Relaxed surfaces of CaTa2O6 (P-3)

Miller indices refer to the conventional cell with roughly a = 5.3 Å, c = 5.0 Å. A slab's termination, or an adsorbate's site, needn't be the most stable one. Unless it was free, the lattice is the bulk crystal's, which may come from another functional.

A (0001) slab (6 Ca, 36 O and 12 Ta atoms), relaxed in r2SCAN:
54
Lattice="5.2767 0 0 0 9.1395 0 0 0 29.9028" pbc="T T F"
Ca 0.087 9.127 8.06
O 1.575 2.643 8.824
O 4.702 4.56 8.821
O 1.569 6.488 8.822
O 4.273 1.682 8.888
O 4.265 7.44 8.886
O 2.093 9.133 8.884
Ta 0.024 3.072 9.879
Ta 0.021 6.053 9.873
Ta 2.623 1.547 10.065
Ta 2.618 7.579 10.072
O 3.624 2.917 11.012
O 0.757 4.565 10.981
O 3.619 6.205 11.01
O 0.968 1.686 11.089
O 0.96 7.441 11.087
O 3.322 9.133 11.095
Ca 2.637 4.563 12.449
Ca 0.005 9.138 12.494
O 4.3 1.694 13.873
O 1.662 2.88 13.875
O 4.592 4.563 13.86
O 1.673 6.264 13.875
O 4.289 7.452 13.873
O 1.957 9.133 13.886
Ta 2.638 1.523 14.908
Ta 0.001 6.094 14.879
Ta 0.001 3.047 14.995
Ta 2.637 7.616 15.024
O 3.323 0.006 16.043
O 0.977 1.69 16.028
O 3.615 2.875 16.03
O 0.681 4.577 16.017
O 3.626 6.258 16.029
O 0.965 7.445 16.028
Ca 2.633 4.571 17.409
Ca 0.001 0.006 17.453
O 1.67 2.884 18.814
O 4.593 4.577 18.808
O 1.679 6.268 18.815
O 1.882 0.005 18.922
O 4.291 1.652 18.891
O 4.296 7.504 18.892
Ta 0.016 3.023 19.837
Ta 0.02 6.13 19.83
Ta 2.614 1.498 20.024
Ta 2.618 7.657 20.03
O 3.642 2.888 21.015
O 0.545 4.576 21.019
O 3.65 6.269 21.017
O 3.213 0.01 21.082
O 1.063 1.927 21.079
O 1.069 7.221 21.081
Ca 2.552 4.582 21.842

A (11-22) slab (6 Ca, 36 O and 12 Ta atoms), relaxed in r2SCAN:
54
Lattice="7.2425 0 0 0 9.1395 0 0 0 24.6858" pbc="T T F"
O 6.078 0 7.25
O 5.5 2.589 7.747
O 5.498 6.551 7.747
O 1.116 2.837 7.752
O 1.113 6.3 7.751
Ca 3.593 0 8.001
Ta 7.153 1.534 8.058
Ta 7.152 7.604 8.057
O 1.205 9.138 8.128
O 3.804 4.569 9.242
Ca 1.416 4.569 9.272
O 3.615 1.655 9.525
Ta 5.025 3.048 9.528
Ta 5.024 6.092 9.527
O 3.614 7.484 9.525
O 6.282 4.57 9.784
O 6.602 1.687 9.859
O 6.601 7.451 9.859
O 1.963 0 11.167
O 1.728 2.862 11.303
O 1.727 6.279 11.303
Ta 3.199 1.522 11.507
O 4.633 2.874 11.499
O 4.633 6.265 11.5
Ta 3.201 7.619 11.509
Ca 6.814 0 11.569
O 4.445 0 11.779
O 7.225 4.57 12.907
Ca 4.856 4.57 13.116
O 7.037 1.696 13.186
Ta 1.228 3.048 13.179
Ta 1.227 6.091 13.177
O 7.038 7.444 13.186
O 2.7 1.708 13.383
O 2.7 7.431 13.383
O 2.465 4.569 13.519
O 5.068 2.882 14.827
O 5.069 6.259 14.827
O 5.388 0 14.901
Ta 6.645 1.522 15.157
O 0.812 2.915 15.161
O 0.813 6.226 15.161
Ta 6.646 7.617 15.158
O 0.624 0.001 15.443
Ca 3.011 0 15.414
Ta 4.517 3.035 16.628
O 3.223 4.571 16.557
Ta 4.518 6.105 16.628
Ca 0.835 4.57 16.684
O 3.312 1.733 16.934
O 6.17 1.981 16.939
O 6.173 7.158 16.939
O 3.314 7.409 16.935
O 5.592 4.57 17.436
